Relaxed structures from a DFT study of Fe on Ti's site in TiO2 (P42/mnm)

They can include metastable forms, forms that only their symmetry keeps from distorting, and reference structures, such as a clean host or a free molecule. Many lattices were held, and may come from another functional. Learned potentials proposed many of the starting structures, and made any amorphous part.

A supercell with the defect (1 Fe, 96 O and 47 Ti atoms, charge +2, net moment 4 μB), relaxed in HSE06:
144
Lattice="0 9.1924 8.8595 9.1924 0 -8.8595 0 9.1924 -8.8595" pbc="T T T"
O 7.831 7.832 -14.765
Fe 9.135 9.139 -14.829
O 8.315 10.052 -13.375
O 5.495 8.294 -13.287
Ti 6.951 6.932 -13.248
O 7.796 7.794 -11.812
Ti 4.656 9.186 -11.813
O 6.012 10.585 -11.823
O 7.805 12.366 -11.82
O 8.305 10.085 -10.361
Ti 6.95 11.537 -10.355
O 8.291 5.491 -10.319
Ti 6.933 6.891 -10.316
O 5.482 8.301 -10.326
O 3.699 10.092 -10.334
O 5.497 12.903 -10.336
O 8.3 14.683 -10.339
Ti 9.177 4.647 -8.862
O 5.998 6.005 -8.857
O 7.787 7.794 -8.859
Ti 4.588 9.249 -8.885
Ti 9.169 9.165 -8.904
O 1.399 10.596 -8.852
O 5.991 10.597 -8.854
O 7.782 12.377 -8.861
Ti 4.649 13.834 -8.864
O 7.803 3.166 -8.84
O 3.165 7.805 -8.839
O 7.804 17.001 -8.84
Ti 2.391 11.595 -7.473
Ti 6.799 2.382 -7.375
O 5.487 3.705 -7.382
O 3.702 5.49 -7.38
O 8.303 5.477 -7.384
Ti 2.38 6.805 -7.374
Ti 6.803 6.918 -7.384
O 5.481 8.295 -7.382
O 3.672 10.095 -7.366
O 8.294 10.081 -7.39
Ti 6.884 11.48 -7.411
O 5.491 12.906 -7.382
O 8.289 14.687 -7.378
Ti 6.918 16.137 -7.442
O 8.334 0.846 -7.253
O 0.844 8.337 -7.256
Ti 9.162 9.161 -5.97
O 5.988 1.413 -5.903
O 3.19 3.192 -5.906
O 7.776 3.197 -5.901
Ti 9.181 4.57 -5.936
O 1.409 5.99 -5.905
O 5.995 5.996 -5.906
O 3.194 7.778 -5.903
O 7.785 7.785 -5.906
Ti 4.554 9.18 -5.894
O 1.284 10.477 -5.917
O 5.993 10.595 -5.904
O 3.154 12.348 -5.905
O 7.781 12.38 -5.905
Ti 9.111 13.746 -5.906
Ti 4.691 13.886 -5.923
O 6.021 15.214 -5.902
Ti 4.58 4.587 -5.841
Ti 6.876 2.247 -4.472
Ti 6.942 6.824 -4.45
Ti 2.226 6.876 -4.467
O 0.858 8.314 -4.514
O 5.485 3.702 -4.429
O 3.7 5.486 -4.428
O 8.297 5.487 -4.426
O 5.478 8.305 -4.424
O 3.672 10.089 -4.445
O 8.293 10.081 -4.427
Ti 6.833 11.453 -4.434
O 0.899 12.864 -4.438
O 5.491 12.902 -4.429
O 3.71 14.684 -4.428
O 8.294 14.685 -4.43
Ti 2.265 16.037 -4.435
Ti 2.415 11.593 -4.349
O 3.19 3.189 -2.951
Ti 0.051 4.564 -2.983
O 1.392 6.011 -2.961
O 3.173 7.804 -2.958
O 7.795 7.791 -2.953
Ti 4.629 9.141 -2.965
Ti 9.173 9.179 -3.044
Ti 0.059 9.259 -2.998
Ti 4.653 13.846 -2.974
O 1.406 15.188 -2.95
O 6.013 15.203 -2.957
Ti 4.574 4.58 -2.931
O 6.008 6.005 -2.947
O 1.407 10.598 -2.949
O 5.996 10.599 -2.947
O 3.209 12.397 -2.936
O 7.787 12.379 -2.941
Ti 0.043 13.751 -2.943
O 3.186 16.98 -2.944
Ti 2.257 2.29 -1.54
O 0.899 3.697 -1.48
O 3.71 5.498 -1.478
Ti 2.335 6.939 -1.497
Ti 6.889 6.912 -1.526
O 0.89 8.306 -1.499
O 5.493 8.296 -1.484
O 3.701 10.097 -1.464
O 8.303 10.087 -1.455
Ti 6.952 11.521 -1.487
O 0.899 12.901 -1.471
O 5.496 12.904 -1.467
O 3.71 14.691 -1.47
Ti 2.341 16.152 -1.491
O 0.895 17.496 -1.454
Ti 2.302 11.442 -1.415
Ti 0.048 0.041 -0.084
Ti 4.581 13.773 -0.053
O 3.202 3.208 -0.018
O 1.403 5.993 0.004
O 6.011 6.015 0.002
O 3.184 7.784 -0.003
Ti 4.604 9.266 0.014
O 1.398 10.596 0.001
O 6.017 10.583 0.022
O 3.19 12.388 0.007
Ti 0.017 13.868 -0.015
O 1.387 15.212 0.024
Ti 2.294 6.881 1.444
O 0.899 3.675 1.499
O 3.711 5.494 1.479
O 0.887 8.296 1.467
O 5.491 8.293 1.484
O 3.702 10.078 1.476
Ti 2.236 11.534 1.497
O 0.889 12.89 1.478
Ti 4.544 9.127 2.934
O 1.401 5.995 2.958
O 3.186 7.784 2.956
O 1.402 10.595 2.953
O 0.888 8.295 4.432
O 3.694 10.083 4.433
Ti 2.334 11.43 4.4
O 0.884 12.891 4.434
O 1.398 10.589 5.905

A supercell with the defect (1 Fe, 96 O and 47 Ti atoms, charge +2, net moment 6 μB), relaxed in HSE06:
144
Lattice="0 9.1924 8.8595 9.1924 0 -8.8595 0 9.1924 -8.8595" pbc="T T T"
O 7.791 7.785 -14.77
Ti 6.906 6.984 -13.3
O 5.483 8.295 -13.272
O 8.304 10.082 -13.32
Ti 6.877 11.384 -13.302
Ti 9.159 4.565 -11.827
O 7.79 7.793 -11.811
Ti 4.511 9.106 -11.798
Ti 9.184 9.164 -11.8
O 6.007 10.602 -11.815
O 7.789 12.373 -11.828
Ti 9.171 13.716 -11.831
Ti 6.894 11.514 -10.385
O 8.301 5.483 -10.333
Ti 6.869 6.839 -10.34
O 5.471 8.301 -10.325
O 3.685 10.101 -10.312
O 8.299 10.086 -10.345
O 5.503 12.898 -10.346
O 8.289 14.669 -10.343
O 7.784 3.197 -8.86
O 5.999 5.995 -8.86
O 3.211 7.816 -8.86
O 7.783 7.793 -8.859
Ti 9.118 9.149 -8.86
Ti 4.71 9.318 -8.861
O 1.424 10.607 -8.859
O 6.025 10.619 -8.859
O 3.218 12.4 -8.86
O 7.795 12.386 -8.859
Ti 9.139 13.734 -8.858
Ti 4.666 13.832 -8.862
O 5.989 15.176 -8.859
O 7.743 16.925 -8.859
Fe 9.157 18.331 -8.861
O 8.337 0.865 -7.458
O 0.902 8.316 -7.466
Ti 6.884 2.356 -7.4
O 5.488 3.702 -7.392
O 3.678 5.521 -7.415
O 8.302 5.484 -7.386
Ti 6.845 6.864 -7.382
O 5.473 8.3 -7.394
O 3.686 10.101 -7.406
O 8.299 10.087 -7.375
O 5.503 12.898 -7.373
O 8.288 14.669 -7.374
Ti 6.932 16.104 -7.381
Ti 2.221 6.753 -7.318
Ti 6.901 11.505 -7.333
Ti 2.403 11.635 -7.307
Ti 0.089 9.279 -5.953
O 6.008 1.387 -5.924
O 3.189 3.198 -5.917
O 7.801 3.167 -5.932
Ti 9.142 4.592 -5.886
O 1.375 5.992 -5.89
O 5.996 6.005 -5.922
O 3.157 7.792 -5.923
O 7.79 7.794 -5.908
Ti 4.495 9.121 -5.915
O 1.419 10.606 -5.916
O 6.008 10.601 -5.904
O 3.215 12.407 -5.87
O 7.789 12.374 -5.89
Ti 9.133 13.753 -5.88
Ti 4.666 13.86 -5.901
O 6.001 15.195 -5.888
Ti 4.628 4.593 -5.85
O 5.497 3.71 -4.453
O 3.709 5.502 -4.444
O 8.292 5.475 -4.446
Ti 2.256 6.912 -4.363
Ti 6.92 6.973 -4.42
O 0.897 8.3 -4.448
O 5.482 8.294 -4.444
O 3.697 10.086 -4.434
O 8.304 10.082 -4.397
Ti 6.885 11.377 -4.415
Ti 2.33 11.479 -4.364
O 0.889 12.887 -4.433
O 5.496 12.903 -4.406
O 3.708 14.693 -4.415
O 8.293 14.665 -4.413
O 3.216 3.214 -2.99
Ti 4.65 4.682 -2.957
O 1.405 5.998 -2.951
O 6.002 6.002 -2.971
O 3.186 7.788 -2.957
O 1.404 10.593 -2.955
Ti 4.617 13.791 -3.012
O 1.375 15.184 -2.969
O 7.794 7.783 -2.95
Ti 4.606 9.181 -2.926
O 6.009 10.578 -2.935
O 3.191 12.389 -2.943
O 7.802 12.358 -2.927
O 5.996 15.197 -2.938
O 3.157 16.983 -2.937
Ti 2.411 2.435 -1.552
O 0.917 3.682 -1.453
O 3.707 5.495 -1.485
Ti 2.307 6.898 -1.456
Ti 6.955 6.885 -1.481
O 0.89 8.297 -1.485
O 5.48 8.292 -1.482
O 3.7 10.081 -1.481
Ti 2.28 11.456 -1.457
Ti 6.866 11.555 -1.457
O 0.889 12.888 -1.482
O 5.488 12.894 -1.467
Ti 2.22 15.944 -1.539
O 8.34 10.054 -1.399
O 3.678 14.713 -1.445
O 0.903 17.507 -1.393
Ti 0.026 4.619 0.007
O 1.404 6.002 0
O 3.186 7.783 0
Ti 4.64 9.2 0.004
O 1.406 10.598 0
O 5.998 10.594 0
O 3.192 12.385 0
Ti 4.547 13.759 0.003
O 1.39 15.188 0.001
O 0.917 3.682 1.449
O 3.706 5.495 1.485
Ti 2.327 6.885 1.461
O 0.889 8.298 1.485
O 5.48 8.292 1.482
O 3.701 10.081 1.481
Ti 2.248 11.489 1.458
O 0.89 12.888 1.48
Ti 0.005 9.154 2.934
Ti 4.577 9.217 2.928
O 1.405 5.998 2.951
O 3.186 7.788 2.957
O 1.402 10.595 2.955
Ti 2.259 6.913 4.366
O 0.899 8.3 4.447
O 3.697 10.086 4.431
Ti 2.321 11.489 4.363
O 0.889 12.887 4.434
O 1.42 10.605 5.916
Ti 0.086 9.283 5.952
